Relaxed surfaces of AgO2Ni (P1)

Miller indices refer to the conventional cell with roughly a = 5.7 Å, b = 8.5 Å, c = 14.2 Å, alpha = 90.0°, beta = 86.1°, gamma = 120.2°. A slab's termination, or an adsorbate's site, needn't be the most stable one. Unless it was free, the lattice is the bulk crystal's, which may come from another functional.

A (001) slab (24 Ag, 24 Ni and 48 O atoms, net moment 9.6 μB), relaxed in r2SCAN with the first 26 atoms held:
96
Lattice="7.4824 0 0 -1.9569 11.1801 0 0 0 28.5365" pbc="T T F"
O 4.569 1.334 11.004
O 3.59 6.924 11.004
Ag 1.896 2.351 13.062
Ag 6.751 3.309 13.081
Ag 4.139 4.25 13.104
Ag 1.381 5.188 13.072
Ag 0.918 7.941 13.062
Ag 5.772 8.899 13.081
Ag 3.16 9.84 13.104
Ag 0.402 10.778 13.072
Ag 4.66 1.413 13.155
Ag 3.682 7.003 13.155
Ag 2.455 3.901 15.343
Ag -0.198 4.832 15.339
Ag 1.476 9.491 15.343
Ag -1.176 10.422 15.339
Ag 5.617 0.155 15.424
Ag 2.946 1.105 15.397
Ag 0.292 2.028 15.366
Ag 5.138 2.96 15.448
Ag 4.638 5.745 15.424
Ag 1.968 6.695 15.397
Ag -0.686 7.618 15.366
Ag 4.159 8.55 15.448
O 2.441 3.953 17.518
O 1.462 9.543 17.518
Ag 7.068 0.312 7.225
O 1.112 0.637 8.967
O 6.093 1.483 8.995
O 3.436 2.609 9.037
O 0.786 3.578 8.96
O 5.54 4.438 9.021
O 2.923 5.382 9.039
O 0.123 6.247 8.979
O 5.038 7.173 9.033
O 2.48 8.182 9.027
O -0.174 9.174 8.968
O 4.597 9.992 9.02
O 1.988 10.969 9.043
Ni 2.868 1.034 9.918
Ni 0.181 1.908 9.927
Ni 2.346 3.836 9.93
Ni -0.328 4.738 9.919
Ni 1.862 6.609 9.909
Ni -0.805 7.495 9.916
Ni 1.394 9.412 9.924
Ni 5.527 0.055 10.009
Ni 5.02 2.875 9.952
Ni 4.526 5.659 9.983
Ni 4.048 8.431 9.969
Ni -1.278 10.309 9.951
O 1.809 2.273 10.858
O 6.649 3.167 10.87
O 1.259 5.047 10.879
O 0.841 7.863 10.854
O 5.679 8.757 10.889
O 2.992 9.689 10.932
O 0.317 10.637 10.878
O 7.091 0.249 10.988
O 3.901 4.187 10.956
O 6.091 5.861 10.957
O -0.1 5.027 17.543
O 5.743 0.245 17.647
O 3.106 1.097 17.568
O 2.057 6.774 17.594
O -0.648 7.697 17.639
O -1.057 10.604 17.557
O 0.342 2.113 17.665
O 5.191 3.003 17.683
O 4.728 5.828 17.654
O 4.202 8.594 17.689
Ni 1.483 5.228 18.518
Ni 0.524 10.805 18.538
Ni 7.317 0.548 18.614
Ni 4.652 1.445 18.603
Ni 1.976 2.406 18.573
Ni 6.815 3.358 18.627
Ni 4.133 4.246 18.614
Ni 6.309 6.155 18.587
Ni 3.646 7.047 18.612
Ni 0.991 8.03 18.551
Ni 5.84 8.951 18.629
Ni 3.18 9.851 18.62
O 1.46 0.84 19.504
O 3.558 2.671 19.493
O 0.911 3.802 19.536
O 3.052 5.489 19.486
O 0.447 6.472 19.506
O 2.554 8.277 19.503
O -0.001 9.289 19.485
O 2.115 11.076 19.486
O 6.207 1.682 19.589
O 5.885 4.642 19.574
O 5.209 7.263 19.582
O 4.91 10.215 19.553
Ag -0.061 4.983 21.303

A (011) slab (24 Ag, 24 Ni and 48 O atoms, net moment 12.7 μB), relaxed in r2SCAN with the first 31 atoms held:
96
Lattice="5.675 0 0 0.4038 15.6569 0 0 0 27.0278" pbc="T T F"
O 1.275 9.924 11.638
O 3.99 10.06 11.666
Ni 2.557 11.234 11.982
Ni 5.406 11.245 11.953
Ag 4.049 5.239 12.198
Ag 1.219 5.256 12.177
O 1.139 12.42 12.169
O 1.266 0.848 12.436
O 3.864 12.509 12.358
O 4.094 0.853 12.471
Ag 3.984 8.084 12.669
Ni 2.679 2.016 12.82
Ni 5.524 2.012 12.83
O 1.251 3.242 13.173
O 4.102 3.212 13.168
O 2.522 11.102 13.855
O 5.355 11.127 13.864
Ni 1.099 12.33 14.205
Ni 3.928 12.329 14.195
Ag 2.575 6.385 14.351
Ag 5.422 6.361 14.363
O 5.355 13.493 14.547
O 2.512 13.497 14.581
O 5.601 1.82 14.668
Ag 2.497 9.127 14.837
Ag 5.38 9.144 14.849
O 2.639 1.917 14.857
Ni 1.214 3.102 15.038
Ni 4.059 3.085 15.07
O 5.468 4.285 15.347
O 2.506 4.417 15.374
O 1.194 7.874 7.215
O 4.032 7.872 7.217
Ni 2.613 8.996 7.606
Ni 5.451 8.993 7.611
Ag 1.223 3.129 7.85
Ag 4.069 3.131 7.857
O 1.191 10.191 7.932
O 4.036 10.197 7.925
Ag 1.207 5.873 7.985
Ag 4.048 5.867 7.965
O 4.484 14.433 7.98
O 1.64 14.327 8.174
Ni 3.079 15.461 8.415
Ni 5.885 15.476 8.396
O 1.24 1.057 8.679
O 4.084 1.061 8.694
O 2.626 8.93 9.596
O 5.451 8.922 9.619
Ni 1.196 10.115 9.8
Ni 4.03 10.153 9.772
Ag 2.64 4.269 9.924
Ag 5.481 4.269 9.939
O 5.478 11.334 10.067
O 2.576 11.371 10.094
Ag 1.391 13.415 10.141
O 5.941 15.43 10.416
O 3.051 15.45 10.41
Ag 2.61 6.95 10.454
Ag 5.478 6.955 10.49
Ni 1.257 0.994 10.593
Ni 4.085 0.965 10.61
O 2.67 2.212 10.797
O 5.502 2.206 10.914
O 3.947 12.139 16.11
O 1.108 12.132 16.225
Ni 2.518 13.356 16.431
Ni 5.366 13.375 16.406
Ag 1.128 7.438 16.606
Ag 3.976 7.466 16.605
O 1.122 14.553 16.606
O 3.919 14.573 16.601
Ag 2.378 0.925 16.887
O 1.203 2.979 16.932
O 3.977 3.019 16.957
Ni 2.583 4.238 17.233
Ni 5.425 4.201 17.248
Ag 1.152 10.135 17.179
Ag 3.914 10.167 17.186
O 1.154 5.423 17.44
O 4.001 5.436 17.416
O 5.365 13.249 18.309
O 2.534 13.276 18.306
Ni 1.11 14.499 18.603
Ni 3.958 14.485 18.62
Ag 2.55 8.374 18.905
O 2.539 15.637 18.851
Ag 5.388 8.454 19.034
O 2.587 4.145 19.092
O 5.417 4.143 19.096
O 5.371 15.498 19.081
Ag 5.401 11.221 19.185
Ni 1.165 5.337 19.438
Ni 4.002 5.341 19.43
O 5.42 6.461 19.83
O 2.583 6.442 19.875

A (10-1) slab (36 Ag, 36 Ni and 72 O atoms, net moment 20 μB), relaxed in r2SCAN with the first 71 atoms held:
144
Lattice="8.5762 0 0 -2.8047 15.3439 0 0 0 28.9894" pbc="T T F"
O 2.876 5.774 11.693
O -0.097 5.938 11.72
O 5.651 5.873 11.708
Ag 5.647 1.008 11.956
Ag 0.009 1.055 11.96
O 2.928 11.9 11.976
O -0.114 12.002 12.032
O 5.708 11.991 12.027
Ni 4.21 7.025 12.105
Ni 1.353 7.113 12.107
Ni 7.046 7.113 12.095
Ni 1.358 13.126 12.393
Ni 4.254 13.113 12.401
Ni -1.478 13.195 12.4
Ag 5.631 3.793 12.549
O 2.835 8.213 12.471
O 5.586 8.229 12.471
O -0.214 8.341 12.524
Ag 2.774 3.74 12.574
Ag -0.074 3.849 12.55
O 2.823 14.296 12.78
O 5.657 14.347 12.798
O -0.164 14.446 12.803
O 4.202 6.676 13.925
O 1.291 6.847 13.958
O 7.05 6.862 13.974
Ag 4.203 1.947 14.154
Ag 1.376 1.974 14.195
Ag 7.132 2.071 14.235
O -1.401 12.849 14.243
O 1.24 12.843 14.213
Ni -0.113 8.027 14.349
Ni 2.771 8.022 14.331
Ni 5.593 8.051 14.335
O 4.227 12.924 14.267
Ag -0.086 11.061 14.496
Ni -0.069 14.096 14.631
O 4.169 9.191 14.722
Ni 2.807 14.069 14.658
Ni 5.625 14.088 14.664
Ag 1.318 4.716 14.817
Ag 4.179 4.691 14.815
Ag 7.037 4.775 14.806
O -1.419 9.284 14.774
O 1.223 9.269 14.754
O -1.481 15.269 15.035
O 1.353 15.26 15.015
O 7.011 0.09 15.072
O -0.026 7.671 16.187
O 2.749 7.77 16.201
O 5.577 7.834 16.214
Ag 2.745 2.905 16.45
Ag 5.684 2.952 16.453
O 0.026 13.797 16.47
O 2.807 13.887 16.52
O 5.561 13.898 16.525
Ni 1.308 8.922 16.599
Ni -1.548 9.009 16.6
Ni 4.144 9.01 16.588
Ni -1.544 15.023 16.886
Ni 1.352 15.01 16.895
Ni 4.197 15.091 16.893
Ag 2.729 5.689 17.043
Ag 5.6 5.745 17.043
O -0.067 10.11 16.965
O 2.684 10.126 16.964
O 5.46 10.237 17.018
Ag -0.128 5.637 17.067
O 2.726 0.849 17.274
O 5.56 0.9 17.291
O 8.315 0.999 17.296
O -0.061 4.009 7.138
O 2.796 4.013 7.133
O 5.66 4.009 7.13
Ni 1.368 5.092 7.619
Ni 4.228 5.094 7.605
Ni 7.088 5.094 7.611
Ag -0.06 2.039 8.031
Ag 2.797 2.044 8.035
Ag 5.648 2.04 8.036
O -0.059 6.27 8.011
O 2.796 6.268 8.015
O 5.659 6.271 8.002
O 4.214 11.194 9.539
O -1.468 11.269 9.489
Ag 1.392 0.12 9.595
Ag 4.214 0.102 9.603
Ag 7.096 0.109 9.589
O 1.359 4.911 9.627
O 4.242 4.893 9.595
O 7.09 4.918 9.619
O 1.446 11.182 9.562
Ni 5.656 6.112 9.843
Ni -0.064 6.131 9.854
Ni 2.807 6.069 9.863
Ag 2.843 9.369 10.078
Ni -0.035 12.187 10.077
Ni 5.684 12.187 10.082
Ni 2.83 12.262 10.061
O 1.435 7.311 10.23
O 4.184 7.307 10.224
O 7.069 7.302 10.22
Ag 1.369 2.797 10.326
Ag 4.215 2.771 10.345
Ag 7.08 2.813 10.328
O -1.472 13.448 10.508
O 1.387 13.417 10.515
O 4.275 13.428 10.517
O -1.576 8.709 18.486
O 1.299 8.661 18.49
O 4.13 8.698 18.475
Ag 1.303 3.901 18.646
Ag 4.216 3.943 18.731
Ag 7.016 3.927 18.719
O -1.611 14.8 18.75
O 1.327 14.8 18.762
O 4.218 14.794 18.764
Ni -0.144 9.929 18.919
Ni 2.716 9.933 18.911
Ni 5.566 9.866 18.933
Ag 5.558 12.745 18.906
Ni 2.693 0.628 19.139
Ni 5.545 0.635 19.149
Ni 8.396 0.691 19.116
Ag 4.099 6.646 19.346
Ag 7.075 6.639 19.321
O 1.276 1.843 19.37
O 4.122 1.833 19.378
O 6.952 1.854 19.402
Ag 1.303 6.622 19.432
O -1.623 10.942 19.432
O 1.29 10.848 19.501
O 4.18 10.931 19.456
Ag -0.127 4.682 20.948
O 2.682 0.477 20.979
O 5.543 0.451 20.982
O 8.413 0.487 20.972
Ag 2.785 4.69 20.958
Ni 4.13 1.645 21.38
Ni 6.96 1.647 21.384
Ni 1.26 1.657 21.377
O 5.541 2.697 21.813
O -0.174 2.735 21.86
O 2.696 2.736 21.859

A (011) slab (24 Ag, 24 Ni and 48 O atoms, net moment 9.9 μB), relaxed in r2SCAN with the first 39 atoms held:
96
Lattice="5.675 0 0 0.4038 15.6569 0 0 0 28.2133" pbc="T T F"
O 1.267 2.892 11.424
O 3.958 3.012 11.478
Ag 1.105 10.161 11.732
Ag 3.896 10.196 11.688
Ni 2.568 4.204 11.767
Ni 5.399 4.161 11.798
O 3.896 5.469 12.029
O 1.132 5.376 12.119
O 2.565 13.093 12.824
O 5.281 13.228 12.852
Ni 1.021 14.413 13.139
Ni 3.847 14.402 13.168
Ag 2.509 8.424 13.362
Ag 5.339 8.407 13.384
O 2.429 15.589 13.355
O 4.75 0.021 13.544
O 2.556 4.017 13.621
O 5.384 4.021 13.657
Ag 5.274 11.253 13.855
Ni 1.139 5.181 14.015
Ni 3.969 5.184 14.006
O 2.541 6.411 14.359
O 5.392 6.38 14.354
O 0.97 14.296 15.049
O 3.812 14.27 15.04
Ni 2.389 15.499 15.391
Ni 5.218 15.498 15.381
Ag 1.037 9.529 15.548
Ag 3.865 9.553 15.537
O 0.566 1.005 15.732
O 3.399 1.008 15.767
O 1.216 4.989 15.853
O 3.929 5.085 16.042
Ag 0.995 12.312 16.035
Ag 3.787 12.295 16.022
Ni 2.505 6.27 16.223
Ni 5.349 6.253 16.256
O 1.083 7.453 16.532
O 3.796 7.586 16.56
Ag 3.902 7.998 7.273
O 2.484 11.118 8.349
O 5.319 11.114 8.35
Ni 1.064 12.229 8.772
Ni 3.901 12.233 8.766
O 5.421 2.145 8.94
Ag 2.504 6.359 8.936
Ag 5.346 6.359 8.947
O 2.478 13.421 9.117
O 5.326 13.427 9.109
O 2.58 1.982 9.226
Ag 2.465 9.174 9.304
Ag 5.365 9.169 9.29
Ni 1.143 3.123 9.473
Ni 4.015 3.115 9.524
O 5.428 4.346 9.872
O 2.565 4.363 9.854
O 1.058 12.12 10.786
O 3.915 12.136 10.757
Ni 2.482 13.311 10.983
Ni 5.32 13.352 10.954
Ag 1.084 7.42 11.119
Ag 3.919 7.47 11.106
Ag 2.35 0.963 11.226
O 1.092 14.525 11.259
O 3.858 14.57 11.285
O 5.236 15.28 17.286
O 2.398 15.269 17.392
Ni 3.405 0.833 17.611
Ni 0.578 0.857 17.594
O 2.009 2.029 17.814
O 4.806 2.048 17.809
Ag 2.418 10.628 17.771
Ag 5.262 10.652 17.765
Ag 3.655 4.062 18.111
O 2.494 6.142 18.113
O 5.267 6.183 18.138
Ni 1.041 7.365 18.433
Ni 3.874 7.403 18.418
Ag 2.411 13.371 18.512
Ag 5.249 13.39 18.506
O 2.444 8.59 18.636
O 5.294 8.6 18.61
O 0.575 0.654 19.441
O 3.423 0.668 19.463
Ni 1.994 1.872 19.804
Ni 4.848 1.862 19.816
O 3.424 3.004 20.069
Ag 0.998 11.474 20.078
Ag 3.841 11.473 20.071
O 1.033 7.28 20.277
O 3.879 7.282 20.27
O 0.585 2.827 20.352
Ni 2.456 8.466 20.64
Ni 5.294 8.47 20.633
O 1.038 9.567 21.087
O 3.874 9.568 21.082

A (10-1) slab (36 Ag, 36 Ni and 72 O atoms, net moment 16.7 μB), relaxed in r2SCAN with the first 48 atoms held:
144
Lattice="8.5762 0 0 -2.8047 15.3439 0 0 0 26.7653" pbc="T T F"
O 2.876 5.774 11.693
O -0.097 5.938 11.72
O 5.651 5.873 11.708
Ag 5.647 1.008 11.956
Ag 0.009 1.055 11.96
O 2.928 11.9 11.976
O -0.114 12.002 12.032
O 5.708 11.991 12.027
Ni 4.21 7.025 12.105
Ni 1.353 7.113 12.107
Ni 7.046 7.113 12.095
Ni 1.358 13.126 12.393
Ni 4.254 13.113 12.401
Ni -1.478 13.195 12.4
Ag 5.631 3.793 12.549
O 2.835 8.213 12.471
O 5.586 8.229 12.471
O -0.214 8.341 12.524
Ag 2.774 3.74 12.574
Ag -0.074 3.849 12.55
O 2.823 14.296 12.78
O 5.657 14.347 12.798
O -0.164 14.446 12.803
O 4.202 6.676 13.925
O 1.291 6.847 13.958
O 7.05 6.862 13.974
Ag 4.203 1.947 14.154
Ag 1.376 1.974 14.195
Ag 7.132 2.071 14.235
O -1.401 12.849 14.243
O 1.24 12.843 14.213
Ni -0.113 8.027 14.349
Ni 2.771 8.022 14.331
Ni 5.593 8.051 14.335
O 4.227 12.924 14.267
Ag -0.086 11.061 14.496
Ni -0.069 14.096 14.631
O 4.169 9.191 14.722
Ni 2.807 14.069 14.658
Ni 5.625 14.088 14.664
Ag 1.318 4.716 14.817
Ag 4.179 4.691 14.815
Ag 7.037 4.775 14.806
O -1.419 9.284 14.774
O 1.223 9.269 14.754
O -1.481 15.269 15.035
O 1.353 15.26 15.015
O 7.011 0.09 15.072
O 5.662 3.975 7.141
O -0.058 3.973 7.173
O 2.796 3.973 7.174
O -0.01 10.353 7.247
O 5.671 10.365 7.232
O 2.832 10.192 7.489
Ag 0.009 14.561 7.537
Ag 5.752 14.565 7.547
Ni 1.367 5.07 7.626
Ni 4.233 5.063 7.614
Ni 7.088 5.065 7.618
Ag -0.063 1.932 7.837
Ag 2.799 1.938 7.854
Ni -1.456 11.283 7.855
Ni 1.393 11.276 7.868
Ni 4.267 11.283 7.856
Ag 5.647 1.972 7.983
O -0.06 6.247 8.009
O 2.801 6.246 8.02
O 5.658 6.24 8.003
O -0.012 12.482 8.3
O 2.826 12.457 8.297
O 5.681 12.488 8.299
Ag 2.816 8.999 9.372
Ag 4.286 0.098 9.643
Ag 7.072 0.125 9.631
O 1.358 4.894 9.628
O 4.243 4.86 9.603
O 7.092 4.903 9.625
Ag 1.429 0.195 9.704
Ni 5.657 6.09 9.844
O 4.256 11.024 9.847
O -1.462 11.072 9.831
Ni 2.81 6.035 9.867
Ni -0.066 6.116 9.852
O 1.424 11.021 9.878
O 1.432 7.277 10.209
O 4.192 7.268 10.206
O 7.067 7.288 10.213
Ni -0.038 12.202 10.162
Ni 2.846 12.191 10.155
Ni 5.694 12.204 10.162
Ag 4.195 2.748 10.303
Ag 1.35 2.821 10.278
Ag 7.086 2.801 10.281
O -1.464 13.446 10.53
O 1.412 13.385 10.534
O 4.265 13.401 10.53
O 2.736 7.808 16.228
O 5.622 7.812 16.225
O -0.1 7.762 16.252
Ag 2.69 2.997 16.533
Ag 5.704 3.019 16.535
O -0.06 13.885 16.525
O 2.817 13.927 16.544
Ni -1.523 8.999 16.607
Ni 1.316 9.007 16.604
Ni 4.176 9.015 16.573
O 5.624 13.925 16.573
O 2.744 10.172 16.837
O 5.621 10.165 16.85
O -0.109 10.17 16.876
Ni -1.505 15.089 16.881
Ni 1.367 15.074 16.89
Ni 4.23 15.137 16.878
O 2.733 0.918 17.13
O 5.586 0.949 17.148
O -0.096 0.969 17.096
Ag -0.11 5.501 17.101
Ag 2.737 5.679 17.054
Ag 5.612 5.688 17.054
O -1.532 8.817 18.493
O 1.33 8.85 18.496
O 4.168 8.835 18.462
O -1.542 14.909 18.732
O 1.365 14.939 18.746
O 4.272 14.92 18.742
Ni 5.607 10.016 18.844
Ni 2.748 10.118 18.82
Ag 4.18 3.963 18.932
Ni -0.103 10.106 18.854
Ag 5.615 12.892 18.867
Ag 1.326 3.968 18.989
Ag 7.031 3.963 18.999
Ni -0.116 0.826 19.083
Ni 2.746 0.772 19.117
Ni 5.594 0.773 19.129
Ag 1.308 6.714 19.162
Ag 4.174 6.714 19.176
Ag 7.048 6.695 19.166
O -1.615 11.11 19.347
O 1.324 11.099 19.333
O 4.253 11.119 19.326
O 1.326 1.893 19.538
O 4.166 1.882 19.552
O 7.02 1.891 19.55

A (100) slab (36 Ag, 36 Ni and 72 O atoms, net moment 15.5 μB), relaxed in r2SCAN with the first 54 atoms held:
144
Lattice="8.5762 0 0 0.0969 14.1784 0 0 0 28.3797" pbc="T T F"
O 5.736 4.595 11.364
O 8.487 4.61 11.368
O 2.687 4.698 11.454
O 5.829 8.248 12.063
O 2.788 8.327 12.147
O 8.61 8.318 12.139
O 7.104 2.676 12.255
O 4.193 2.827 12.341
O 1.375 2.836 12.361
Ag 4.22 0.534 12.48
Ag 7.08 0.511 12.471
Ag 1.363 0.593 12.489
Ni 4.259 9.279 12.846
Ni 1.424 9.342 12.875
Ni 7.155 9.264 12.85
Ni 2.789 3.823 13.086
Ni 5.672 3.824 13.067
Ni 8.495 3.85 13.08
Ag 0.106 12.52 13.473
Ag 5.744 12.477 13.455
O 5.725 10.266 13.584
O 8.559 10.309 13.618
O 2.737 10.401 13.653
O 7.071 4.808 13.808
O 1.483 4.88 13.887
O 4.125 4.873 13.863
Ag 2.816 6.654 14.186
O 1.501 8.43 14.513
O 4.141 8.434 14.483
O 7.129 8.493 14.559
O 2.876 2.902 14.716
O 5.651 2.992 14.761
O 8.479 3.049 14.793
Ag 2.774 0.694 14.906
Ag 5.631 0.752 14.9
Ag 8.502 0.805 14.918
Ni 2.833 9.489 15.277
Ni 5.708 9.456 15.294
Ni 8.527 9.471 15.306
Ni 1.353 4.041 15.532
Ni 4.21 3.958 15.503
Ni 7.046 4.045 15.521
Ag 4.3 12.671 15.837
Ag 1.473 12.684 15.884
O 1.421 10.474 16.031
O 4.255 10.472 16.009
Ag 7.229 12.763 15.953
O 7.108 10.618 16.118
O 2.835 4.969 16.227
O 5.586 4.984 16.231
O 8.362 5.073 16.317
O 2.928 8.623 16.925
O 5.708 8.693 17.002
O 8.462 8.701 17.01
O 2.862 8.27 7.146
O 8.603 8.237 7.179
O 5.749 8.037 7.333
O 1.373 2.579 7.395
O 4.217 2.602 7.379
O 7.072 2.588 7.365
Ag 1.372 0.397 7.604
Ag 7.147 0.44 7.619
Ag 4.163 0.452 7.611
Ni 1.458 9.006 7.985
Ni 4.302 9.001 7.99
Ni 7.167 8.994 8.006
Ni 5.649 3.425 8.187
Ni 2.786 3.466 8.199
Ni 8.515 3.455 8.178
Ag 8.581 12.25 8.434
Ag 2.945 12.258 8.46
O 2.889 10.025 8.771
O 5.739 9.98 8.772
O 8.581 10.037 8.78
O 1.355 4.427 8.964
O 7.053 4.432 8.964
O 4.257 4.465 8.982
Ag 5.696 6.361 8.954
O 4.327 8.103 9.797
O 7.164 8.116 9.761
O 1.44 8.174 9.762
Ag 5.648 0.326 10.003
Ag 8.516 0.37 10.037
O 2.797 2.641 10.028
O 5.616 2.576 10.006
O 8.537 2.578 9.979
Ag 2.812 0.412 10.051
Ni 2.865 9.132 10.441
Ni 5.747 9.121 10.437
Ni 8.6 9.136 10.445
Ni 7.095 3.578 10.644
Ni 1.348 3.653 10.655
Ni 4.22 3.671 10.669
Ag 7.179 12.316 10.929
Ag 4.334 12.322 10.98
Ag 1.51 12.377 11.034
O 4.315 10.121 11.171
O 7.167 10.132 11.176
O 1.436 10.188 11.191
O 4.196 3.12 17.194
O 1.3 3.184 17.211
O 7.037 3.179 17.203
Ag 1.312 0.913 17.397
Ag 4.178 0.919 17.386
Ag 7.051 0.95 17.417
Ni 1.392 9.647 17.704
Ni 4.275 9.661 17.714
Ni 7.117 9.733 17.728
Ni 2.757 4.183 17.938
Ni 5.603 4.185 17.935
Ni 8.451 4.191 17.933
O 2.822 10.68 18.329
O 8.586 10.746 18.321
Ag 2.825 12.884 18.289
Ag 5.747 12.922 18.302
O 5.67 10.738 18.377
O 1.29 5.215 18.574
O 4.183 5.155 18.599
O 7.044 5.205 18.611
Ag 8.504 6.978 19.415
O 1.359 8.881 19.4
O 4.268 8.905 19.415
O 7.157 8.912 19.419
O 2.741 3.331 19.627
O 5.616 3.322 19.62
O 8.463 3.329 19.634
Ag 2.729 1.086 19.896
Ag 5.614 1.093 19.91
Ag 8.471 1.088 19.919
Ni 2.838 9.883 20.164
Ni 5.685 9.893 20.185
Ni 8.552 9.961 20.155
Ni 1.336 4.36 20.397
Ni 4.171 4.367 20.397
Ni 7.022 4.364 20.387
Ag 1.368 12.938 20.611
Ag 7.167 12.949 20.646
Ag 4.272 12.927 20.711
O 1.42 10.808 20.931
O 7.115 10.816 20.949
O 8.455 5.325 21.038
O 4.252 10.772 20.961
O 2.76 5.12 21.222
O 5.601 5.145 21.195

A (010) slab (24 Ag, 24 Ni and 48 O atoms, net moment 8.8 μB), relaxed in r2SCAN with the first 45 atoms held:
96
Lattice="5.675 0 0 -0.8863 14.151 0 0 0 29.6043" pbc="T T F"
O 3.292 11.551 11.385
Ag 3.245 13.846 11.493
Ag 0.399 13.872 11.494
Ni 1.267 5.114 11.683
Ni 4.116 5.138 11.663
O 4.765 9.595 12.095
O 1.782 9.675 12.199
O -0.151 6.074 12.406
O 2.574 6.064 12.615
Ni 3.223 10.538 13.022
Ni 0.392 10.592 13.014
Ag 1.207 1.913 13.212
Ag 4.09 1.922 13.231
O 1.232 4.118 13.274
O 4.065 4.136 13.294
O 1.72 11.585 13.841
O 4.63 11.46 13.876
Ag 4.612 13.703 13.944
Ag 1.773 13.757 13.944
Ni -0.191 5.037 14.161
Ni 2.638 5.041 14.152
O 3.208 9.541 14.596
O 0.38 9.553 14.563
O 1.222 5.89 15.041
O 4.065 5.903 15.01
Ni 1.792 10.404 15.451
Ni 4.638 10.396 15.458
O 2.647 3.985 15.744
Ag 5.49 1.713 15.785
Ag 2.606 1.766 15.763
O -0.123 3.867 15.778
O 0.365 11.32 16.339
O 3.216 11.295 16.321
Ag 3.163 13.54 16.418
Ag 0.333 13.565 16.407
Ni 1.21 4.854 16.606
Ni 4.054 4.913 16.587
O 4.715 9.362 16.99
O 1.753 9.358 17.202
O -0.178 5.775 17.41
O 2.514 5.849 17.517
Ni 0.328 10.319 17.919
Ni 3.173 10.289 17.939
Ag 3.984 1.679 18.171
O 3.99 3.894 18.215
O 1.833 10.196 7.135
O 4.699 10.192 7.139
Ni 0.43 10.795 8.066
Ni 3.267 10.804 8.083
O 4.116 4.339 8.349
O 1.282 4.348 8.358
Ag 1.271 2.192 8.482
Ag 4.167 2.188 8.515
O 1.843 11.7 9.006
O 4.691 11.709 9
Ag 1.828 13.955 8.98
Ag 4.669 13.974 8.975
Ni -0.144 5.131 9.22
Ni 2.702 5.171 9.209
O 0.436 9.72 9.806
O 3.266 9.75 9.774
O 1.253 6.092 10.094
O 4.134 6.079 10.071
Ni 1.85 10.665 10.572
Ni 4.686 10.663 10.553
Ag 2.688 1.976 10.833
O 2.692 4.165 10.946
O -0.156 4.13 10.96
Ag 0.181 7.877 11.09
O 0.413 11.614 11.41
O 1.188 3.839 18.191
Ag 1.423 7.57 18.519
O 1.694 11.339 18.683
O 4.592 11.277 18.657
Ag 4.566 13.53 18.844
Ag 1.717 13.544 18.861
Ni -0.238 4.774 19.029
Ni 2.586 4.773 19.049
O 0.345 9.343 19.515
O 3.133 9.365 19.554
O 1.168 5.722 19.8
O 4.015 5.683 19.831
Ni 1.738 10.306 20.399
Ni 4.568 10.271 20.401
Ag 5.463 1.5 20.635
O -0.235 3.738 20.597
O 2.586 3.73 20.612
Ag 2.585 1.497 20.677
O 0.308 11.073 21.275
O 3.157 11.093 21.279
Ag 0.3 13.242 21.267
Ag 3.146 13.26 21.268
Ni 1.176 4.648 21.54
Ni 4.014 4.637 21.52
O -0.229 5.244 22.47
O 2.583 5.246 22.469
